Relaxed structures from a DFT study of these cases:
- tetrakis(dimethylamido)hafnium adsorbed on a full inhibitor layer of acetylacetone (enol) (bound by Hacac → C5H7O2* + ½ H2; 2.4 per nm²) on bare Pt(111)
- the reaction [C5H6O2]H* + Hf(NMe2)4 → [C5H6O2]Hf(NMe2)3* + HNMe2 (Hf(NMe2)4 = tetrakis(dimethylamido)hafnium) at a full inhibitor layer of acetylacetone (enol) (bound by Hacac → C5H7O2* + ½ H2; 2.4 per nm²) on bare Pt(111)
- the reaction Hf(NMe2)4 → C8H23HfN4* + H* (by C-H scission; Hf(NMe2)4 = tetrakis(dimethylamido)hafnium) at a full inhibitor layer of acetylacetone (enol) (bound by Hacac → C5H7O2* + ½ H2; 2.4 per nm²) on bare Pt(111)
- the reaction Hf(NMe2)4 → Hf(NMe2)3* + NMe2* (Hf(NMe2)4 = tetrakis(dimethylamido)hafnium) at a full inhibitor layer of acetylacetone (enol) (bound by Hacac → C5H7O2* + ½ H2; 2.4 per nm²) on bare Pt(111)
- tetrakis(dimethylamido)hafnium adsorbed on a full inhibitor layer of acetylacetone (enol) (bound by Hacac → C5H7O2* + ½ H2; 2.4 per nm²), less one molecule per cell, on bare Pt(111)
- the reaction Hf(NMe2)4 → C8H23HfN4* + H* (by C-H scission; Hf(NMe2)4 = tetrakis(dimethylamido)hafnium) at a full inhibitor layer of acetylacetone (enol) (bound by Hacac → C5H7O2* + ½ H2; 2.4 per nm²), less one molecule per cell, on bare Pt(111)

They can include metastable forms and reference structures, such as a clean host or a free molecule. Learned potentials proposed many of the starting structures, and made any amorphous part.

A slab (C28H52HfN4O8Pt100), relaxed in r2SCAN+rVV10 with the first 50 atoms held:
193
Lattice="13.878 0 0 -6.939 12.0187 0 0 0 30" pbc="T T F"
Pt 0 1.602 6
Pt 2.776 1.602 6
Pt 5.551 1.602 6
Pt 8.327 1.602 6
Pt 11.102 1.602 6
Pt -1.388 4.006 6
Pt 1.388 4.006 6
Pt 4.163 4.006 6
Pt 6.939 4.006 6
Pt 9.715 4.006 6
Pt -2.776 6.41 6
Pt 0 6.41 6
Pt 2.776 6.41 6
Pt 5.551 6.41 6
Pt 8.327 6.41 6
Pt -4.163 8.814 6
Pt -1.388 8.814 6
Pt 1.388 8.814 6
Pt 4.163 8.814 6
Pt 6.939 8.814 6
Pt -5.551 11.217 6
Pt -2.776 11.217 6
Pt 0 11.217 6
Pt 2.776 11.217 6
Pt 5.551 11.217 6
Pt 1.388 0.801 8.266
Pt 4.163 0.801 8.266
Pt 6.939 0.801 8.266
Pt 9.715 0.801 8.266
Pt 12.49 0.801 8.266
Pt 0 3.205 8.266
Pt 2.776 3.205 8.266
Pt 5.551 3.205 8.266
Pt 8.327 3.205 8.266
Pt 11.102 3.205 8.266
Pt -1.388 5.609 8.266
Pt 1.388 5.609 8.266
Pt 4.163 5.609 8.266
Pt 6.939 5.609 8.266
Pt 9.715 5.609 8.266
Pt -2.776 8.012 8.266
Pt 0 8.012 8.266
Pt 2.776 8.012 8.266
Pt 5.551 8.012 8.266
Pt 8.327 8.012 8.266
Pt -4.163 10.416 8.266
Pt -1.388 10.416 8.266
Pt 1.388 10.416 8.266
Pt 4.163 10.416 8.266
Pt 6.939 10.416 8.266
Pt 1.4 2.383 10.503
Pt 4.167 2.379 10.515
Pt 6.943 2.433 10.543
Pt 9.72 2.39 10.54
Pt 12.487 2.39 10.514
Pt 0.001 4.814 10.496
Pt 2.799 4.81 10.465
Pt 11.084 4.797 10.525
Pt -4.137 7.191 10.505
Pt 1.37 7.204 10.517
Pt 4.201 7.219 10.503
Pt 6.954 7.209 10.51
Pt -5.529 9.639 10.521
Pt -2.751 9.596 10.476
Pt 0.011 9.623 10.522
Pt 2.786 9.626 10.479
Pt 5.556 9.65 10.496
Pt -6.917 12.011 10.548
Pt -1.356 12.011 10.518
Pt 2.777 0.006 10.552
Pt 11.1 0.045 10.553
Pt 5.605 4.823 10.551
Pt 8.341 4.758 10.62
Pt -1.375 7.158 10.598
Pt 1.362 12.012 10.554
Pt -1.326 4.012 12.729
Pt 1.418 3.999 12.693
Pt 4.161 4.009 12.714
Pt 2.817 6.426 12.727
Pt 8.331 6.445 12.749
Pt -1.368 8.786 12.747
Pt 1.435 8.819 12.75
Pt 6.952 8.843 12.745
Pt -2.73 11.183 12.717
Pt -0.009 1.62 12.786
Pt 5.573 1.575 12.774
Pt 8.321 1.585 12.786
Pt -4.137 8.807 12.753
Pt 4.175 8.86 12.769
Pt 2.804 11.227 12.781
Pt 5.553 11.237 12.813
Pt 2.808 1.617 12.91
Pt 9.748 3.987 12.911
Pt -2.774 6.391 12.928
Pt 5.548 6.464 12.893
Pt -5.53 11.221 12.942
Pt 11.111 1.622 13.008
Pt 0.071 6.408 12.98
Pt 0.034 11.183 13.025
Pt 6.923 3.992 13.065
H -0.959 2.146 14.914
C 10.394 3.671 14.867
C 2.567 1.792 14.99
C 10.933 2.252 14.98
H 5.246 3.837 15.023
C -3.073 6.192 14.974
N 0.261 6.275 14.975
C 5.334 6.502 14.975
H -1.058 9.963 15.027
C -0.446 10.883 15.008
H 1.583 2.229 15.149
H 0.529 4.204 15.125
H 4.333 6.101 15.136
H 9.728 6.366 15.093
H 2.312 10.228 15.056
C -5.417 11.5 15.067
C 6.276 4.173 15.168
H -6.39 11.973 15.207
C 2.636 0.398 15.308
H 9.051 1.264 15.265
H 9.407 3.726 15.34
H 2.038 5.139 15.283
H 1.81 7.684 15.302
H 0.154 8.328 15.291
H -1.143 11.669 15.29
H 6.619 1.429 15.366
H 3.374 2.378 15.425
C -2.719 4.834 15.387
C 6.372 5.601 15.385
H 5.453 7.509 15.363
H 6.517 9.718 15.381
C 0.954 5.134 15.516
H -2.489 6.938 15.512
O 12.248 2.164 15.641
C 0.76 7.477 15.588
C 10.03 1.324 15.745
C -5.293 10.181 15.707
H 10.453 0.321 15.762
H 7.539 8.349 15.938
O -3.214 11.969 15.861
O 7.407 6.085 16.02
C 7.348 9.416 16.021
C 1.851 10.355 16.029
H -3.361 10.946 15.991
C 7.03 3.343 16.11
O -4.187 9.738 16.067
H 4.408 9.811 16.082
C 0.532 10.723 16.112
C 6.585 1.948 16.33
O -1.855 4.697 16.297
H 7.914 5.264 16.377
H 0.85 5.147 16.613
H 5.541 1.916 16.655
O 8.002 3.806 16.742
H 0.729 7.382 16.681
H 9.903 1.694 16.767
H 7.214 1.442 17.058
C 3.998 9.575 17.066
H 7.091 9.63 17.066
H 3.994 8.486 17.18
C 2.593 10.08 17.208
O -0.032 10.879 17.3
H 13.442 0.21 17.484
H 1.323 0.117 17.616
Hf -1.185 3.185 17.639
H -1.146 6.494 17.679
H 2.626 2.091 17.764
N 0.515 2.055 17.869
H 4.627 9.981 17.86
C 0.429 0.614 18.02
H 0.714 10.646 17.974
H 1.864 3.624 18.238
C 1.801 2.539 18.336
H 11.491 0.347 18.383
O 2.099 10.212 18.358
N 11.177 2.404 18.722
C -0.836 6.219 18.686
H 9.833 0.771 18.794
N -0.704 4.785 18.8
H 0.109 6.733 18.917
C 10.885 1.012 19
H 0.351 0.308 19.075
H 9.235 3.107 19.157
H 10.513 4.326 19.278
H 1.972 2.285 19.394
H -1.585 6.608 19.394
C 10.276 3.276 19.462
H 11.072 0.763 20.054
C -0.311 4.408 20.149
H -0.252 3.32 20.256
H 0.673 4.82 20.414
H 10.345 3.094 20.544
H -1.035 4.774 20.892

A slab (C28H52HfN4O8Pt100), relaxed in r2SCAN+rVV10 with the first 50 atoms held:
193
Lattice="13.878 0 0 -6.939 12.0187 0 0 0 30" pbc="T T F"
Pt 0 1.602 6
Pt 2.776 1.602 6
Pt 5.551 1.602 6
Pt 8.327 1.602 6
Pt 11.102 1.602 6
Pt -1.388 4.006 6
Pt 1.388 4.006 6
Pt 4.163 4.006 6
Pt 6.939 4.006 6
Pt 9.715 4.006 6
Pt -2.776 6.41 6
Pt 0 6.41 6
Pt 2.776 6.41 6
Pt 5.551 6.41 6
Pt 8.327 6.41 6
Pt -4.163 8.814 6
Pt -1.388 8.814 6
Pt 1.388 8.814 6
Pt 4.163 8.814 6
Pt 6.939 8.814 6
Pt -5.551 11.217 6
Pt -2.776 11.217 6
Pt 0 11.217 6
Pt 2.776 11.217 6
Pt 5.551 11.217 6
Pt 1.388 0.801 8.266
Pt 4.163 0.801 8.266
Pt 6.939 0.801 8.266
Pt 9.715 0.801 8.266
Pt 12.49 0.801 8.266
Pt 0 3.205 8.266
Pt 2.776 3.205 8.266
Pt 5.551 3.205 8.266
Pt 8.327 3.205 8.266
Pt 11.102 3.205 8.266
Pt -1.388 5.609 8.266
Pt 1.388 5.609 8.266
Pt 4.163 5.609 8.266
Pt 6.939 5.609 8.266
Pt 9.715 5.609 8.266
Pt -2.776 8.012 8.266
Pt 0 8.012 8.266
Pt 2.776 8.012 8.266
Pt 5.551 8.012 8.266
Pt 8.327 8.012 8.266
Pt -4.163 10.416 8.266
Pt -1.388 10.416 8.266
Pt 1.388 10.416 8.266
Pt 4.163 10.416 8.266
Pt 6.939 10.416 8.266
Pt -1.376 2.415 10.52
Pt 1.411 2.386 10.537
Pt 4.155 2.373 10.515
Pt 6.929 2.429 10.537
Pt 9.713 2.395 10.479
Pt -2.757 4.807 10.532
Pt -0.009 4.781 10.534
Pt 2.777 4.797 10.484
Pt 8.312 4.799 10.521
Pt -4.147 7.208 10.509
Pt -1.389 7.199 10.503
Pt 1.402 7.224 10.507
Pt 4.192 7.184 10.529
Pt 6.934 7.203 10.523
Pt -5.538 9.647 10.545
Pt -2.768 9.615 10.491
Pt 0.033 9.609 10.548
Pt 2.774 9.586 10.533
Pt 5.558 9.607 10.49
Pt -6.918 12.012 10.531
Pt -1.368 12.003 10.522
Pt 1.37 12.006 10.523
Pt 4.17 12.007 10.467
Pt 5.572 4.803 10.561
Pt -4.173 12.017 10.57
Pt 4.149 3.974 12.747
Pt 9.695 3.986 12.723
Pt 0.038 6.404 12.73
Pt 8.36 6.428 12.743
Pt -1.392 8.793 12.734
Pt 2.816 11.216 12.742
Pt -0.015 1.588 12.765
Pt 5.561 1.589 12.779
Pt 8.339 1.579 12.76
Pt 11.083 1.561 12.755
Pt 1.389 3.992 12.784
Pt 2.771 6.371 12.766
Pt -4.157 8.811 12.799
Pt 4.194 8.817 12.771
Pt 6.963 8.804 12.762
Pt -2.768 11.186 12.768
Pt 5.547 11.21 12.761
Pt 2.797 1.595 12.932
Pt -1.406 3.945 12.942
Pt -2.758 6.413 12.866
Pt 5.522 6.418 12.926
Pt -0.013 11.208 12.91
Pt 6.95 3.995 12.973
Pt 1.43 8.783 12.956
Pt -5.549 11.193 13.021
C -2.632 6.349 14.94
H 0.512 0.38 14.988
C 2.808 1.616 15.007
C 5.294 6.264 15.012
C -0.205 10.97 14.987
H 10.918 3.682 15.055
C -1.901 3.937 15.062
C 6.797 4.24 15.137
H 4.453 5.584 15.133
C 1.214 8.882 15.116
H -1.086 10.345 15.127
C -5.646 11.641 15.147
C -1.648 5.339 15.249
H 10.246 6.051 15.239
H 0.293 8.309 15.221
H 11.727 1.226 15.295
H 8.85 1.798 15.335
H 1.964 2.261 15.268
H 5.901 3.63 15.259
C 6.553 5.666 15.324
H -2.34 7.329 15.31
H 6.48 9.097 15.27
C 1.036 10.314 15.282
H 5.719 10.673 15.268
H 3.754 2.009 15.377
H 2.074 6.214 15.429
H -0.308 11.946 15.442
C 2.589 0.242 15.454
H 5.137 7.245 15.454
O 2.028 11.044 15.733
H 7.156 1.727 15.82
C -1.053 2.997 15.801
C 7.994 3.695 15.78
O -0.503 5.726 15.762
O 7.495 6.425 15.822
C 2.367 8.295 15.821
H 0.018 4.868 15.947
C 6.376 10.023 15.855
H 2.804 10.397 15.88
C 8.101 2.228 16.012
H 8.278 5.789 16.014
C 7.731 10.6 16.045
O 3.361 8.983 16.112
O -3.436 11.639 16.087
C 12.222 1.678 16.164
O 0.077 3.327 16.202
O 8.912 4.44 16.184
C 2.272 6.877 16.279
H -3.071 9.066 16.358
H 12.971 1.006 16.577
H 3.184 6.587 16.793
H 5.939 9.767 16.82
H 11.448 1.858 16.919
H 8.434 2.046 17.036
H 1.419 6.785 16.957
O -5.5 10.216 17.043
H 5.457 0.843 17.169
H -1.167 7.81 17.185
H -0.948 9.581 17.347
H -3.314 6.848 17.426
H 9.109 7.875 17.411
N -2.961 8.952 17.366
H 2.17 2.904 17.681
C -1.539 8.723 17.665
H 3.759 2.134 17.833
C -3.752 7.783 17.788
H -0.068 12.015 17.818
C 5.923 0.492 18.092
Hf -3.809 11.128 18.187
C 2.773 2.219 18.293
N 2.144 0.921 18.421
H 0.206 1.755 18.421
H 6.191 1.375 18.696
H -1.426 8.614 18.744
N -1.899 11.618 18.804
H -3.778 7.759 18.877
H 0.316 0.088 19.036
C 0.825 1.054 18.999
H 7.849 8.821 19.05
H 2.911 2.694 19.278
H -0.281 10.608 19.716
N -4.689 10.238 19.815
H 0.87 1.448 20.028
C 8.136 9.269 19.999
C -1.232 11.099 19.979
H 7.239 9.74 20.432
H -1.853 10.363 20.495
H 8.431 8.463 20.689
H -0.988 11.897 20.698
H -3.723 11.769 20.905
C -4.426 10.945 21.058
H -5.349 11.377 21.47
H -4.001 10.282 21.828

A slab (C26H45HfN3O8Pt100), relaxed in r2SCAN+rVV10 with the first 50 atoms held:
183
Lattice="13.878 0 0 -6.939 12.0187 0 0 0 30" pbc="T T F"
Pt 0 1.602 6
Pt 2.776 1.602 6
Pt 5.551 1.602 6
Pt 8.327 1.602 6
Pt 11.102 1.602 6
Pt -1.388 4.006 6
Pt 1.388 4.006 6
Pt 4.163 4.006 6
Pt 6.939 4.006 6
Pt 9.715 4.006 6
Pt -2.776 6.41 6
Pt 0 6.41 6
Pt 2.776 6.41 6
Pt 5.551 6.41 6
Pt 8.327 6.41 6
Pt -4.163 8.814 6
Pt -1.388 8.814 6
Pt 1.388 8.814 6
Pt 4.163 8.814 6
Pt 6.939 8.814 6
Pt -5.551 11.217 6
Pt -2.776 11.217 6
Pt 0 11.217 6
Pt 2.776 11.217 6
Pt 5.551 11.217 6
Pt 1.388 0.801 8.266
Pt 4.163 0.801 8.266
Pt 6.939 0.801 8.266
Pt 9.715 0.801 8.266
Pt 12.49 0.801 8.266
Pt 0 3.205 8.266
Pt 2.776 3.205 8.266
Pt 5.551 3.205 8.266
Pt 8.327 3.205 8.266
Pt 11.102 3.205 8.266
Pt -1.388 5.609 8.266
Pt 1.388 5.609 8.266
Pt 4.163 5.609 8.266
Pt 6.939 5.609 8.266
Pt 9.715 5.609 8.266
Pt -2.776 8.012 8.266
Pt 0 8.012 8.266
Pt 2.776 8.012 8.266
Pt 5.551 8.012 8.266
Pt 8.327 8.012 8.266
Pt -4.163 10.416 8.266
Pt -1.388 10.416 8.266
Pt 1.388 10.416 8.266
Pt 4.163 10.416 8.266
Pt 6.939 10.416 8.266
Pt -1.377 2.423 10.53
Pt 1.408 2.389 10.538
Pt 4.156 2.37 10.512
Pt 6.935 2.424 10.536
Pt 9.721 2.396 10.486
Pt -0.007 4.785 10.533
Pt 2.774 4.799 10.482
Pt 8.318 4.791 10.526
Pt -4.145 7.195 10.504
Pt -1.391 7.194 10.509
Pt 1.398 7.227 10.509
Pt 4.191 7.188 10.529
Pt 6.933 7.199 10.524
Pt -5.541 9.638 10.525
Pt -2.765 9.612 10.485
Pt 0.037 9.609 10.548
Pt 2.779 9.588 10.533
Pt 5.557 9.612 10.493
Pt -6.92 12.014 10.536
Pt -1.36 11.999 10.516
Pt 1.379 12.005 10.523
Pt 4.175 12.015 10.472
Pt 2.766 0 10.564
Pt -2.753 4.808 10.552
Pt 5.572 4.8 10.551
Pt 4.146 3.972 12.736
Pt 9.701 3.982 12.742
Pt 0.035 6.404 12.736
Pt 8.353 6.423 12.741
Pt -1.386 8.789 12.732
Pt 2.829 11.219 12.742
Pt -0.015 1.595 12.774
Pt 5.559 1.579 12.771
Pt 8.35 1.574 12.764
Pt 11.097 1.568 12.776
Pt 1.383 3.999 12.784
Pt 2.769 6.374 12.762
Pt -4.154 8.803 12.767
Pt 4.201 8.818 12.777
Pt 6.96 8.8 12.759
Pt -2.758 11.184 12.757
Pt 5.556 11.21 12.78
Pt 2.792 1.605 12.931
Pt -2.77 6.42 12.9
Pt 5.516 6.408 12.914
Pt -0.008 11.206 12.907
Pt -1.407 3.961 12.971
Pt 6.945 3.977 12.957
Pt 1.433 8.783 12.952
Pt -5.536 11.193 12.962
C 2.752 1.636 15.013
C 5.264 6.211 14.99
C -2.75 6.427 14.995
C -0.196 10.972 14.984
H 0.56 0.145 15.127
H 11.019 3.735 15.139
C -1.825 4.075 15.102
C 6.737 4.159 15.117
H 4.41 5.546 15.107
C 1.237 8.898 15.101
H -1.057 10.325 15.138
C -5.499 11.52 15.117
H 8.407 1.624 15.205
H 5.832 3.562 15.225
H 0.317 8.33 15.236
H 1.843 2.192 15.255
C -1.689 5.504 15.294
C 6.514 5.587 15.293
H 10.15 6.035 15.251
C 1.057 10.332 15.263
C 2.676 0.237 15.408
H 12.12 1.326 15.361
H 3.644 2.118 15.41
H 5.125 7.191 15.439
H -2.568 7.428 15.381
H 6.019 10.285 15.368
H -0.319 11.945 15.44
H 2.071 6.235 15.46
C -5.723 10.228 15.73
O 2.049 11.066 15.702
C -0.88 3.226 15.837
C 7.915 3.601 15.793
O -0.57 5.979 15.78
O 7.47 6.333 15.778
C 2.397 8.321 15.805
H 6.699 8.685 15.803
H 2.831 10.425 15.84
H 0.022 5.161 15.956
H 8.244 5.688 15.977
C 6.76 9.759 15.971
O -3.297 11.729 16.045
C 7.969 2.143 16.074
O 3.396 9.007 16.075
H 6.97 1.734 16.225
C 12.54 1.856 16.224
O 0.224 3.66 16.212
O 8.854 4.332 16.169
O -4.783 9.508 16.17
C 2.292 6.912 16.293
H -0.521 1.292 16.671
H 3.209 6.619 16.795
H 8.605 1.95 16.937
H 11.734 1.963 16.958
H 1.453 6.852 16.991
H 6.552 9.93 17.036
H 9.136 7.352 17.098
Hf -3.35 10.257 17.626
H 0.525 9.453 17.695
H 0.219 11.825 17.778
H 3.331 1.265 18.029
H -3.595 6.363 18.032
H -0.848 8.363 17.973
N -1.334 10.405 18.004
H 5.549 0.492 18.051
C 9.582 7.212 18.078
C -0.412 9.322 18.259
C -0.727 11.683 18.321
N -3.639 8.429 18.487
H 1.673 1.404 18.621
C 2.648 0.931 18.812
H 8.783 6.928 18.781
N -4.401 11.502 18.836
H -0.127 9.265 19.323
H -0.5 11.774 19.395
H -6.314 11.512 19.733
H 3.018 1.322 19.771
C -3.089 8.297 19.826
H -2.339 7.494 19.883
H -5.417 9.99 19.884
C -5.315 11.076 19.881
H -2.604 9.225 20.148
H -3.877 8.063 20.556
H -4.969 11.394 20.876

A slab (C23H45HfN4O6Pt100), relaxed in r2SCAN+rVV10 with the first 50 atoms held:
179
Lattice="13.878 0 0 -6.939 12.0187 0 0 0 27.5" pbc="T T F"
Pt 0 1.602 6
Pt 2.776 1.602 6
Pt 5.551 1.602 6
Pt 8.327 1.602 6
Pt 11.102 1.602 6
Pt -1.388 4.006 6
Pt 1.388 4.006 6
Pt 4.163 4.006 6
Pt 6.939 4.006 6
Pt 9.715 4.006 6
Pt -2.776 6.41 6
Pt 0 6.41 6
Pt 2.776 6.41 6
Pt 5.551 6.41 6
Pt 8.327 6.41 6
Pt -4.163 8.814 6
Pt -1.388 8.814 6
Pt 1.388 8.814 6
Pt 4.163 8.814 6
Pt 6.939 8.814 6
Pt -5.551 11.217 6
Pt -2.776 11.217 6
Pt 0 11.217 6
Pt 2.776 11.217 6
Pt 5.551 11.217 6
Pt 1.388 0.801 8.266
Pt 4.163 0.801 8.266
Pt 6.939 0.801 8.266
Pt 9.715 0.801 8.266
Pt 12.49 0.801 8.266
Pt 0 3.205 8.266
Pt 2.776 3.205 8.266
Pt 5.551 3.205 8.266
Pt 8.327 3.205 8.266
Pt 11.102 3.205 8.266
Pt -1.388 5.609 8.266
Pt 1.388 5.609 8.266
Pt 4.163 5.609 8.266
Pt 6.939 5.609 8.266
Pt 9.715 5.609 8.266
Pt -2.776 8.012 8.266
Pt 0 8.012 8.266
Pt 2.776 8.012 8.266
Pt 5.551 8.012 8.266
Pt 8.327 8.012 8.266
Pt -4.163 10.416 8.266
Pt -1.388 10.416 8.266
Pt 1.388 10.416 8.266
Pt 4.163 10.416 8.266
Pt 6.939 10.416 8.266
Pt 0.01 0.005 10.528
Pt 11.109 0.002 10.476
Pt -1.383 2.426 10.53
Pt 1.412 2.388 10.542
Pt 4.155 2.372 10.532
Pt 6.935 2.397 10.496
Pt 9.717 2.401 10.492
Pt -0.002 4.782 10.536
Pt 2.776 4.798 10.494
Pt 5.55 4.8 10.498
Pt 8.332 4.802 10.493
Pt -4.145 7.191 10.524
Pt -1.396 7.187 10.52
Pt 1.398 7.228 10.513
Pt 4.185 7.203 10.506
Pt 6.955 7.209 10.493
Pt -5.543 9.643 10.529
Pt -2.768 9.607 10.485
Pt 2.78 9.596 10.542
Pt 5.56 9.617 10.495
Pt -1.357 11.994 10.525
Pt 1.385 12.003 10.535
Pt 2.766 0.001 10.563
Pt -2.75 4.806 10.567
Pt 0.034 9.608 10.556
Pt 0.047 6.4 12.73
Pt -1.389 8.783 12.739
Pt -2.743 11.18 12.741
Pt -0.019 1.614 12.766
Pt 5.575 1.599 12.785
Pt 8.33 1.597 12.777
Pt 11.088 1.584 12.784
Pt 1.408 4.004 12.785
Pt 4.196 3.994 12.786
Pt 6.942 3.989 12.785
Pt 9.669 3.985 12.759
Pt 2.82 6.372 12.763
Pt 5.569 6.389 12.811
Pt 8.306 6.391 12.784
Pt -4.171 8.799 12.767
Pt 4.216 8.8 12.781
Pt 6.949 8.783 12.766
Pt 2.827 11.229 12.751
Pt 5.543 11.216 12.775
Pt 2.808 1.607 12.941
Pt -2.812 6.419 12.924
Pt 1.434 8.783 12.941
Pt -5.563 11.197 12.933
Pt 0.002 11.212 12.932
Pt -1.414 3.98 12.975
C 2.772 1.548 15.039
H 6.041 6.287 15.021
C -2.929 6.408 15.023
C -0.085 11.019 15.024
H 0.445 0.171 15.112
C -1.795 4.147 15.1
C 1.266 8.876 15.096
C -5.645 11.514 15.078
H 11.085 3.717 15.164
H 5.157 4.069 15.2
H 1.888 6.217 15.23
H 0.337 8.324 15.236
H -0.977 10.428 15.221
C 2.569 0.146 15.301
H 1.92 2.175 15.307
C -1.781 5.589 15.279
H 9.998 5.931 15.258
C 1.144 10.314 15.276
H 12.331 1.434 15.447
H 8.144 1.736 15.401
H 3.715 1.918 15.435
H -2.848 7.42 15.415
H 6.378 8.9 15.378
H 8.866 3.329 15.545
H -0.122 12.01 15.469
O -0.688 6.162 15.722
C 2.449 8.238 15.701
C -5.862 10.217 15.731
O 2.18 10.998 15.681
C -0.77 3.395 15.835
H 2.93 10.306 15.823
H 5.88 10.542 15.76
O -3.374 11.461 15.769
H 9.84 1.874 15.862
H -0.029 5.398 15.894
H -3.752 10.516 15.917
C 8.851 2.332 16.012
C 2.397 6.78 16.017
O 3.448 8.907 16.021
C 6.614 9.772 15.997
C 6.286 6.291 16.122
O -4.899 9.523 16.106
O 0.305 3.921 16.169
H 3.402 6.392 16.154
H 7.206 6.872 16.228
C -1.114 2.007 16.274
C 5.343 4.09 16.297
H 5.558 3.059 16.602
N 6.452 4.958 16.616
H 5.463 6.843 16.603
H -0.237 1.511 16.687
H 4.4 4.4 16.776
H 1.831 6.65 16.947
H 6.529 9.462 17.041
H 11.998 2.077 17.055
N 8.48 2.417 17.408
H 7.786 0.433 17.663
H -2.437 6.04 17.791
H 9.394 7.584 17.863
H 9.496 0.668 18.016
Hf 7.857 4.266 17.958
C 8.507 1.144 18.09
H 11.163 4.304 18.051
N 9.448 5.485 18.224
C -3.008 5.305 18.376
C 9.02 6.831 18.569
H 7.922 6.906 18.554
H 5.188 3.324 19.016
H 8.267 1.283 19.146
H -2.694 5.424 19.425
H 9.344 7.113 19.582
N 7.011 4.042 19.79
C 5.656 3.564 19.974
H 5.023 4.315 20.471
H 5.629 2.655 20.592
H 8.652 4.734 20.9
C 7.635 4.367 21.055
H 7.073 5.142 21.598
H 7.691 3.488 21.714
